Relaxed structures from a DFT study of the aqueous cleavage of the Si-Si bond of Si(OH)3-SiH3 (a cluster model of silicon) by water; 3 further explicit waters

They can include metastable forms and fragments. Learned potentials proposed many of the starting structures.

The reactants' complex (14 H, 7 O and 2 Si atoms, singlet), relaxed in B3LYP-D4 in a continuum of water:
23
pbc="F F F"
O -0.58 -0.869 1.411
Si 0.352 0.488 1.518
O -0.345 1.744 0.711
O 1.863 0.183 0.926
Si 0.53 1.093 3.769
O 1.604 -0.375 -1.752
O -0.257 -2.221 -0.95
O -2.301 -0.772 -2.11
O -0.548 1.293 -1.973
H -0.486 -1.437 0.607
H -0.458 1.661 -0.27
H 1.93 -0.019 -0.039
H 1.284 2.367 3.915
H 1.242 0.038 4.539
H -0.818 1.278 4.368
H 2.277 -0.388 -2.448
H 0.936 0.305 -2.015
H -1.27 0.62 -2.091
H 0.517 -1.74 -1.331
H -3.023 -0.679 -1.47
H -1.671 -1.408 -1.695
H -0.725 2.002 -2.609
H -0.053 -3.166 -1.01

The products' complex (14 H, 7 O and 2 Si atoms, singlet), relaxed in B3LYP-D4 in a continuum of water:
23
pbc="F F F"
O -2.471 -0.347 0.64
Si -1.776 0.74 -0.354
O -0.651 1.649 0.393
O -2.914 1.726 -0.99
Si 2.437 1.275 -1.215
O -1.146 -0.123 -1.613
O -0.556 -1.968 1.695
O 0.706 0.392 2.345
O 0.307 -2.415 -0.838
H -1.876 -0.989 1.103
H -0.104 1.228 1.112
H -3.273 2.437 -0.438
H 3.761 1.198 -1.884
H 1.392 1.526 -2.237
H 2.165 -0.011 -0.529
H -0.652 0.356 -2.296
H -0.167 -1.634 -1.201
H -0.717 -2.759 2.232
H 0.36 -0.524 2.223
H 2.454 2.38 -0.228
H 1.656 0.329 2.163
H -0.18 -2.28 0.831
H 1.247 -2.186 -0.914

An intermediate (14 H, 7 O and 2 Si atoms, singlet), relaxed in B3LYP-D4 in a continuum of water:
23
pbc="F F F"
O -2.22 2.054 0.071
Si -1.122 0.766 0.325
O -2.198 -0.448 -0.057
O 0.015 1.122 -0.866
Si -0.491 1.127 2.552
O 2.797 -0.359 0.373
O 0.719 -0.678 -2.842
O -0.07 -2.831 -1.353
O 0.152 -0.972 0.628
H -1.946 2.928 0.382
H -3.082 -0.114 -0.273
H -0.185 1.947 -1.335
H 0.977 0.989 2.752
H -1.161 0.14 3.444
H -0.88 2.486 3.029
H 3.291 -0.417 1.207
H 2.868 0.573 0.113
H 0.518 -0.016 -2.139
H 1.684 -0.656 -2.94
H 0.203 -2.139 -2.007
H -0.984 -3.053 -1.585
H 1.117 -0.757 0.561
H -0.002 -1.691 -0.04

An intermediate (14 H, 7 O and 2 Si atoms, singlet), relaxed in B3LYP-D4 in a continuum of water:
23
pbc="F F F"
O -2.77 -0.363 1.752
Si -2.095 -0.038 0.297
O -0.867 1.006 0.493
O -1.474 -1.381 -0.426
Si 0.881 1.787 -2.068
O 1.17 -1.651 -1.034
O 2.346 -1.28 1.126
O -3.295 0.483 -0.682
O 1.06 0.515 2.321
H -2.195 -0.589 2.498
H -0.32 1.308 -0.351
H -2.062 -2.109 -0.68
H 0.295 2.229 -3.402
H 1.646 0.57 -2.606
H 2.067 2.74 -2.031
H 1.351 -0.877 -1.606
H 1.844 -1.451 0.198
H 1.827 -0.527 1.65
H 2.302 -2.098 1.651
H -3.838 1.236 -0.404
H 0.2 -1.598 -0.844
H 0.339 0.771 1.688
H 1.589 1.316 2.46

An intermediate (14 H, 7 O and 2 Si atoms, singlet), relaxed in B3LYP-D4 in a continuum of water:
23
pbc="F F F"
O 1.451 1.682 1.397
Si 0.08 0.877 0.6
O 0.74 -0.62 1.13
O 0.558 1.382 -0.964
Si -1.524 2.113 1.829
O 1.375 -0.68 -2.572
O -1.24 -0.099 -0.118
O 1.07 -2.389 -0.686
O -1.458 -2.621 -0.859
H 1.345 2.637 1.507
H 1.526 -0.49 1.683
H 1.31 1.993 -0.931
H -2.758 2.419 1.046
H -1.98 1.317 3.009
H -1.037 3.414 2.379
H 1.089 0.12 -2.056
H 2.288 -0.501 -2.846
H -1.48 -1.667 -0.542
H -1.848 0.434 -0.649
H 1.273 -1.792 -1.499
H 1.014 -1.719 0.097
H -1.875 -3.146 -0.159
H 0.082 -2.662 -0.798
